Relaxed structures: Ni5ZnP

In Ni5ZnP, one P atom in 4 was replaced by C or Te. All runs used one cell of 28 atoms, in which the atoms and the lattice relaxed.

Ni5ZnP (P4/mmm), relaxed in r2SCAN:
{"group": "P4/mmm", "cell": {"a": 3.561, "c": 6.204}, "sites": [["Ni", "1a", 0, 0, 0], ["Ni", "4i", 0, 0.5, 0.2893], ["P", "1b", 0, 0, 0.5], ["Zn", "1c", 0.5, 0.5, 0]]}

Ni5ZnP (P4/mmm), relaxed in PBEsol:
{"group": "P4/mmm", "cell": {"a": 3.558, "c": 6.162}, "sites": [["Ni", "1a", 0, 0, 0], ["Ni", "4i", 0, 0.5, 0.2894], ["P", "1b", 0, 0, 0.5], ["Zn", "1c", 0.5, 0.5, 0]]}

C substituting for P in Ni5ZnP (P4/mmm), 1 in 4, relaxed in r2SCAN:
{"group": "I4/mmm", "cell": {"a": 7.044, "c": 12.363}, "sites": [["C", "2a", 0, 0, 0], ["Ni", "4d", 0, 0.5, 0.25], ["Ni", "4e", 0, 0, 0.2507], ["Ni", "16n", 0, 0.2388, 0.0993], ["Ni", "16n", 0, 0.2516, 0.3947], ["P", "2b", 0, 0, 0.5], ["P", "4c", 0, 0.5, 0], ["Zn", "8f", 0.25, 0.25, 0.25]]}

C substituting for P in Ni5ZnP (P4/mmm), 1 in 4, relaxed in PBEsol:
{"group": "I4/mmm", "cell": {"a": 7.039, "c": 12.277}, "sites": [["C", "2a", 0, 0, 0], ["Ni", "4d", 0, 0.5, 0.25], ["Ni", "4e", 0, 0, 0.2506], ["Ni", "16n", 0, 0.2385, 0.0992], ["Ni", "16n", 0, 0.2515, 0.3947], ["P", "2b", 0, 0, 0.5], ["P", "4c", 0, 0.5, 0], ["Zn", "8f", 0.25, 0.25, 0.25]]}

Te substituting for P in Ni5ZnP (P4/mmm), 1 in 4, relaxed in r2SCAN:
{"group": "I4/mmm", "cell": {"a": 7.219, "c": 12.578}, "sites": [["Ni", "4d", 0, 0.5, 0.25], ["Ni", "4e", 0, 0, 0.2505], ["Ni", "16n", 0, 0.2481, 0.3951], ["Ni", "16n", 0, 0.2652, 0.1149], ["P", "2b", 0, 0, 0.5], ["P", "4c", 0, 0.5, 0], ["Te", "2a", 0, 0, 0], ["Zn", "8f", 0.25, 0.25, 0.25]]}

Te substituting for P in Ni5ZnP (P4/mmm), 1 in 4, relaxed in PBEsol:
{"group": "I4/mmm", "cell": {"a": 7.203, "c": 12.512}, "sites": [["Ni", "4d", 0, 0.5, 0.25], ["Ni", "4e", 0, 0, 0.2505], ["Ni", "16n", 0, 0.2481, 0.3953], ["Ni", "16n", 0, 0.2648, 0.1146], ["P", "2b", 0, 0, 0.5], ["P", "4c", 0, 0.5, 0], ["Te", "2a", 0, 0, 0], ["Zn", "8f", 0.25, 0.25, 0.25]]}
